Relaxed structures from a DFT study of the gas-phase abstraction Cu(acac)2 + OH → Cu(CH3C(O)CHC(CH2)O)(acac) + H2O; acac: acetylacetonate

They can include metastable forms and fragments. Learned potentials proposed many of the starting structures.

The products' complex (10 C, 1 Cu, 15 H and 5 O atoms, triplet), relaxed in ωB97X-D3(BJ):
31
pbc="F F F"
Cu 0.136 0.055 0.26
C 1.723 -3.469 -1.322
H 2.475 -4.231 -1.109
H -0.35 -1.723 -2.337
H 1.108 -3.542 -2.223
C 1.533 -2.371 -0.423
O 0.627 -1.501 -0.732
C 2.337 -2.302 0.737
H 3.071 -3.091 0.897
C 2.246 -1.274 1.697
C 3.155 -1.293 2.902
H 2.54 -1.299 3.814
H 3.748 -0.365 2.916
H 3.83 -2.159 2.908
O 1.439 -0.296 1.641
C -2.897 1.359 -2.377
H -3.514 0.447 -2.35
H -2.288 1.321 -3.293
H -3.553 2.239 -2.411
C -1.978 1.364 -1.179
O -1.185 0.371 -1.109
C -2.047 2.414 -0.25
H -2.772 3.209 -0.422
C -1.231 2.492 0.894
C -1.383 3.657 1.841
H -0.418 4.181 1.919
H -1.626 3.272 2.843
H -2.16 4.364 1.52
O -0.344 1.644 1.223
O -0.736 -2.032 -3.177
H -1.487 -1.442 -3.3

The reactants' complex (10 C, 1 Cu, 15 H and 5 O atoms, triplet), relaxed in ωB97X-D3(BJ):
31
pbc="F F F"
Cu 0.289 0.444 0.506
C -2.754 -1.383 2.789
H -3.021 -0.521 3.421
H -3.499 -1.438 1.981
H -2.794 -2.302 3.387
C -1.391 -1.143 2.182
O -1.293 -0.084 1.485
C -0.357 -2.063 2.42
H -0.579 -2.931 3.042
C 0.952 -1.928 1.922
C 1.989 -2.971 2.269
H 1.594 -3.76 2.921
H 2.841 -2.478 2.761
H 2.366 -3.419 1.336
O 1.369 -0.982 1.185
C -1.601 0.65 -3.378
H -2.131 -0.311 -3.406
H -1.134 0.846 -4.356
H -2.318 1.464 -3.186
C -0.553 0.623 -2.285
O -0.372 -0.391 -1.612
C 0.209 1.857 -2.085
H -0.076 2.72 -2.692
C 1.54 1.884 -1.505
C 2.531 2.878 -2.052
H 3.517 2.713 -1.599
H 2.179 3.892 -1.797
H 2.598 2.814 -3.149
O 1.877 1.144 -0.566
O -0.509 2.129 0.008
H -1.471 2.045 0.05
